Relaxed surfaces of Ir2WO6 (Pbcn)

Miller indices refer to the conventional cell with roughly a = 4.7 Å, b = 17.0 Å, c = 5.0 Å. A slab's termination, or an adsorbate's site, needn't be the most stable one. Unless it was free, the lattice is the bulk crystal's, which may come from another functional.

A (130) slab (24 Ir, 72 O and 12 W atoms), relaxed in r2SCAN:
108
Lattice="5.0748 0 0 0 21.7048 0 0 0 26.2141" pbc="T T F"
O 4.293 5.417 7.241
O 3.319 16.269 7.241
O 2.082 6.579 8.389
O 0.455 17.432 8.389
O 0.354 10.083 8.561
O 2.183 20.935 8.561
W 3.603 5.656 8.768
W 4.009 16.508 8.768
O 4.608 0.436 9.093
O 2.683 3.959 9.053
O 3.004 11.288 9.093
O 4.929 14.811 9.053
Ir 3.709 2.224 9.191
O 4.474 7.496 9.193
Ir 3.903 13.076 9.191
O 3.139 18.348 9.193
Ir 3.718 9.342 9.292
Ir 3.894 20.194 9.292
O 1.775 1.573 9.731
O 0.762 12.426 9.731
Ir 0.905 3.39 9.91
O 0.135 5.214 9.947
W 1.448 10.605 9.93
Ir 1.632 14.242 9.91
O 2.403 16.067 9.947
W 1.09 21.457 9.93
Ir 1.14 6.945 10.101
Ir 1.398 17.797 10.101
O 1.984 8.721 10.153
O 0.553 19.573 10.153
O 4.439 2.711 10.883
O 2.779 6.173 10.861
O 4.691 9.993 10.865
O 3.173 13.563 10.883
O 4.833 17.025 10.861
O 2.921 20.845 10.865
O 0.479 0.147 11.769
O 2.058 10.999 11.769
O 2.092 3.707 11.919
O 0.284 7.373 11.864
O 0.445 14.559 11.919
O 2.253 18.226 11.864
O 4.478 4.771 12.645
Ir 3.623 6.597 12.576
Ir 3.772 10.219 12.607
O 3.134 15.623 12.645
Ir 3.989 17.449 12.576
Ir 3.84 21.072 12.607
O 2.954 1.184 12.683
W 3.626 3.001 12.667
O 2.782 8.446 12.741
O 4.658 12.037 12.683
W 3.986 13.853 12.667
O 4.83 19.299 12.741
O 0.244 2.406 13.473
W 1.089 7.852 13.547
O 0.416 9.668 13.532
O 2.293 13.258 13.473
W 1.449 18.704 13.547
O 2.121 20.521 13.532
Ir 1.235 0.633 13.607
Ir 1.086 4.256 13.638
O 1.941 6.082 13.569
Ir 1.302 11.485 13.607
Ir 1.452 15.108 13.638
O 0.597 16.934 13.569
O 4.629 7.145 14.295
O 2.983 17.998 14.295
O 2.822 3.479 14.351
O 3.017 10.705 14.445
O 4.791 14.332 14.351
O 4.595 21.558 14.445
O 2.154 0.86 15.349
O 1.902 8.142 15.331
O 0.384 11.712 15.349
O 0.636 18.994 15.331
O 0.242 4.68 15.354
O 2.295 15.532 15.354
O 4.521 2.132 16.061
Ir 3.677 3.908 16.113
O 3.091 12.984 16.061
Ir 3.935 14.76 16.113
W 3.985 0.248 16.284
O 2.672 5.638 16.267
Ir 3.443 7.463 16.304
W 3.627 11.1 16.284
O 4.94 16.491 16.267
Ir 4.169 18.315 16.304
O 4.312 9.279 16.483
O 3.3 20.132 16.483
Ir 1.181 1.511 16.922
Ir 1.357 12.363 16.922
O 1.936 3.357 17.021
Ir 1.172 8.629 17.023
O 0.601 14.209 17.021
Ir 1.365 19.481 17.023
O 2.071 10.417 17.122
O 0.467 21.269 17.122
O 0.146 6.894 17.161
O 2.392 17.746 17.161
W 1.066 5.196 17.446
W 1.471 16.049 17.446
O 2.892 0.769 17.653
O 4.72 11.622 17.653
O 4.62 4.273 17.825
O 2.993 15.125 17.825
O 1.755 5.436 18.974
O 0.782 16.288 18.974

A (110) slab (24 Ir, 72 O and 12 W atoms), relaxed in r2SCAN:
108
Lattice="5.0748 0 0 0 17.5984 0 0 0 28.1745" pbc="T T F"
O 0.395 5.138 8.047
O 4.376 1.413 8.084
O 2.017 13.813 8.12
O 4.454 15.252 8.114
O 1.828 16.347 8.127
O 2.912 6.265 8.181
Ir 3.664 17.177 8.168
Ir 1.065 0.497 8.35
O 0.658 7.895 8.299
O 3.176 9.226 8.708
Ir 3.829 4.723 9.024
W 1.304 6.49 8.984
Ir 3.757 13.516 9.045
W 0.929 14.842 9.163
O 2.185 1.952 9.322
O 0.325 10.7 9.366
O 2.992 11.829 9.732
O 4.675 3.131 9.797
W 3.938 1.295 10.028
O 2.131 4.561 9.993
W 3.853 10.014 10.035
O 0.382 13.317 10.162
O 2.798 14.731 10.225
O 4.766 5.882 10.271
O 2.138 7.271 10.661
O 0.47 16.034 10.657
Ir 1.343 2.983 10.759
Ir 1.271 11.681 10.809
O 4.684 8.551 11.005
O 3.009 17.432 11.027
O 0.378 1.267 11.296
O 2.241 10.022 11.318
O 3.023 2.449 11.644
Ir 3.831 6.852 11.691
Ir 3.791 15.666 11.677
O 4.706 11.279 11.785
Ir 1.319 8.417 12.094
Ir 1.282 17.239 12.092
O 0.494 3.997 12.245
O 2.154 12.785 12.25
O 2.906 5.296 12.559
O 4.754 14.126 12.555
O 0.494 6.68 12.792
O 2.095 15.505 12.783
Ir 3.81 3.553 13.146
O 3.041 8.058 13.131
O 4.628 16.848 13.102
Ir 3.907 12.379 13.184
O 2.182 0.61 13.615
W 1.297 5.123 13.609
O 0.4 9.368 13.618
W 1.298 13.914 13.592
O 4.645 1.896 13.901
O 3.07 10.704 13.887
O 2.108 3.464 14.274
O 0.533 12.255 14.287
W 3.835 0.237 14.565
O 4.72 4.751 14.559
W 3.835 9.045 14.582
O 2.937 13.591 14.556
Ir 1.272 1.807 15.028
Ir 1.369 10.579 14.99
O 0.503 14.901 15.044
O 2.091 6.111 15.072
O 4.633 7.454 15.391
O 3.031 16.278 15.382
O 0.368 0.064 15.616
O 2.217 8.833 15.619
O 3.031 1.363 15.929
O 4.692 10.174 15.925
Ir 3.819 5.719 16.083
Ir 3.856 14.541 16.08
O 2.169 11.68 16.39
O 0.485 2.911 16.531
Ir 1.253 7.292 16.497
Ir 1.294 16.107 16.483
O 2.915 4.094 16.878
O 4.778 12.937 16.856
O 0.472 5.527 17.147
O 2.147 14.408 17.17
Ir 3.88 2.377 17.416
Ir 3.808 11.277 17.365
O 3.007 6.924 17.517
O 4.675 15.688 17.513
O 0.26 8.227 17.95
O 2.228 17.076 17.903
O 2.92 9.642 18.013
W 1.401 4.065 18.146
W 1.316 12.945 18.139
O 4.669 0.799 18.181
O 2.138 2.229 18.377
O 0.455 11.129 18.442
O 2.863 12.258 18.809
O 4.723 3.409 18.852
W 3.466 8.116 19.012
Ir 1.219 9.443 19.129
Ir 1.292 0.637 19.15
W 3.842 16.468 19.19
O 0.639 13.732 19.467
Ir 3.602 4.863 19.825
O 3.196 15.064 19.875
Ir 1.126 5.782 20.007
O 4.365 6.612 20.048
O 0.374 16.694 19.993
O 2.933 0.222 20.128
O 1.839 3.947 20.091
O 1.916 7.707 20.06
O 4.555 9.145 20.054

A (120) slab (24 Ir, 72 O and 12 W atoms), relaxed in r2SCAN:
108
Lattice="5.0748 0 0 0 19.2413 0 0 0 26.5997" pbc="T T F"
O 0.013 11.748 7.407
O 0.669 15.924 7.491
O 4.445 2.101 7.622
O 1.942 13.054 7.551
Ir 0.308 13.867 7.662
O 0.489 6.95 7.85
Ir 4.051 10.141 8.015
O 3.155 8.3 8.19
Ir 1.719 11.314 8.29
O 2.885 17.631 8.277
O 2.204 3.445 8.503
O 0.894 9.487 8.552
Ir 3.841 6.383 8.725
W 1.272 17.03 8.733
O 4.035 14.192 8.827
O 4.602 4.56 9.035
O 0.431 18.766 8.988
W 3.77 2.695 9.059
W 1.593 7.72 9.08
O 3.18 10.938 9.508
O 2.915 1.013 9.655
O 2.111 5.95 9.722
O 1.968 15.65 9.832
Ir 3.755 18.442 9.957
Ir 1.256 4.188 10.08
O 4.806 7.306 10.138
O 0.297 2.423 10.296
O 0.296 12.191 10.26
O 4.816 16.695 10.274
Ir 3.744 14.962 10.591
Ir 1.205 0.656 10.675
O 2.122 8.48 10.833
O 2.909 3.568 10.969
O 2.912 13.169 11.03
O 1.982 17.981 10.98
W 3.979 11.507 11.258
O 4.641 9.715 11.51
O 4.553 0.061 11.613
O 0.388 4.936 11.741
O 0.364 14.629 11.653
W 1.322 16.301 11.693
Ir 3.827 7.832 11.767
Ir 1.183 12.797 11.973
O 2.183 11.053 12.064
O 2.124 1.249 12.349
O 2.846 6.161 12.343
O 2.965 15.805 12.403
Ir 1.298 9.286 12.479
Ir 3.717 4.335 12.604
O 0.453 7.46 12.835
O 4.528 2.524 12.961
O 4.566 12.181 12.968
O 0.464 16.975 13.18
W 3.747 0.779 13.275
W 1.21 5.696 13.324
O 3.001 8.741 13.419
O 1.991 3.951 13.639
O 2.029 13.535 13.632
O 2.991 18.256 13.765
Ir 1.18 2.14 13.996
Ir 3.836 16.43 14.12
O 0.428 9.912 14.197
O 0.309 0.315 14.257
O 4.661 5.226 14.251
O 4.72 14.663 14.536
Ir 3.72 12.92 14.627
Ir 1.29 17.884 14.833
O 2.925 1.539 14.859
W 3.859 9.416 14.906
O 2.902 11.087 14.947
O 2.015 6.415 14.986
O 2.103 16.001 15.089
W 1.442 14.209 15.342
O 0.371 2.907 15.631
O 4.519 7.736 15.62
O 0.375 12.548 15.569
O 4.659 17.236 15.767
Ir 3.742 5.819 15.924
Ir 1.206 10.755 16.008
O 2.834 4.053 16.304
O 2.279 9.022 16.326
O 2.834 13.525 16.339
Ir 3.794 2.287 16.52
O 2.269 18.41 16.462
Ir 1.217 7.274 16.643
O 4.505 10.067 16.768
O 4.648 0.526 16.878
O 0.378 5.462 16.945
O 0.643 14.778 17.091
W 1.233 3.78 17.541
W 4.13 17.997 17.52
O 2.064 1.915 17.565
O 2.968 6.95 17.612
O 1.498 11.524 17.773
Ir 1.304 0.092 17.875
W 3.809 8.687 17.867
O 3.432 16.229 18.048
O 4.741 3.03 18.097
O 0.347 8.086 18.322
Ir 4.256 14.403 18.31
O 0.618 17.417 18.41
Ir 1.513 15.576 18.585
O 3.026 18.767 18.749
Ir 2.845 11.85 18.938
O 1.908 4.374 18.978
O 4.479 12.663 19.049
O 3.206 9.792 19.109
O 2.55 13.969 19.192

A (100) slab (24 Ir, 72 O and 12 W atoms), relaxed in r2SCAN with the first 54 atoms held:
108
Lattice="5.0748 0 0 0 17.0156 0 0 0 29.3702" pbc="T T F"
Ir 1.269 0.795 11.862
Ir 3.806 4.91 11.862
W 1.269 6.441 11.862
W 3.806 10.574 11.862
Ir 1.269 12.105 11.862
Ir 3.806 16.22 11.862
O 2.075 5.032 12.949
O 4.722 6.4 12.914
O 2.184 10.615 12.914
O 4.612 11.984 12.949
O 4.619 0.726 12.952
O 4.612 3.476 13.02
O 2.082 7.782 13.017
O 4.619 9.234 13.017
O 2.075 13.54 13.02
O 2.082 16.29 12.952
O 2.184 2.107 13.055
O 4.722 14.908 13.055
W 3.806 2.067 14.107
Ir 1.269 3.598 14.107
Ir 3.806 7.712 14.107
Ir 1.269 9.303 14.107
Ir 3.806 13.418 14.107
W 1.269 14.949 14.107
O 0.353 2.107 15.159
O 3 3.476 15.195
O 0.456 7.782 15.198
O 2.993 9.234 15.198
O 0.463 13.54 15.195
O 2.89 14.908 15.159
O 2.993 0.726 15.263
O 0.463 5.032 15.265
O 2.89 6.4 15.301
O 0.353 10.615 15.301
O 3 11.984 15.265
O 0.456 16.29 15.263
Ir 1.269 0.795 16.353
Ir 3.806 4.91 16.353
W 1.269 6.441 16.353
W 3.806 10.574 16.353
Ir 1.269 12.105 16.353
Ir 3.806 16.22 16.353
O 4.619 0.726 17.443
O 2.075 5.032 17.441
O 4.722 6.4 17.405
O 2.184 10.615 17.405
O 4.612 11.984 17.441
O 2.082 16.29 17.443
O 2.184 2.107 17.547
O 4.612 3.476 17.511
O 2.082 7.782 17.509
O 4.619 9.234 17.509
O 2.075 13.54 17.511
O 4.722 14.908 17.547
O 4.455 1.342 7.822
O 1.917 15.673 7.822
Ir 1.176 0.415 7.911
Ir 3.713 16.601 7.911
O 1.983 2.237 8.297
O 4.521 14.778 8.297
O 4.585 3.538 8.87
O 2.048 13.478 8.87
W 3.52 2.159 9.476
W 0.982 14.857 9.476
Ir 1.279 3.479 9.748
Ir 3.817 13.536 9.748
O 0.344 7.12 10.18
O 2.882 9.895 10.18
Ir 3.672 8.141 10.336
Ir 1.134 8.875 10.336
O 0.316 1.992 10.567
O 2.853 15.024 10.567
O 2.887 6.333 10.749
O 0.35 10.683 10.749
O 2.987 0.723 10.754
O 0.449 16.293 10.754
O 2.963 3.409 10.874
O 0.527 4.832 10.92
O 3.064 12.183 10.92
O 0.426 13.606 10.874
Ir 1.17 3.605 18.548
Ir 3.707 13.41 18.548
Ir 3.816 7.712 18.615
Ir 1.278 9.304 18.615
W 3.759 1.785 18.799
W 1.222 15.23 18.799
O 2.899 3.441 19.558
O 0.362 13.575 19.558
O 0.219 2.272 19.66
O 0.406 4.942 19.667
O 0.446 7.833 19.707
O 2.983 9.182 19.707
O 2.943 12.074 19.667
O 2.756 14.744 19.66
O 3.075 0.649 19.845
O 2.889 6.42 19.762
O 0.351 10.595 19.762
O 0.538 16.367 19.845
Ir 3.768 4.888 20.591
Ir 1.231 12.128 20.591
W 1.24 6.646 21.13
W 3.777 10.369 21.13
O 2.143 5.08 21.644
O 4.68 11.936 21.644
O 4.692 6.183 21.78
O 2.155 10.833 21.78
O 1.828 7.798 22.213
O 4.366 9.218 22.213
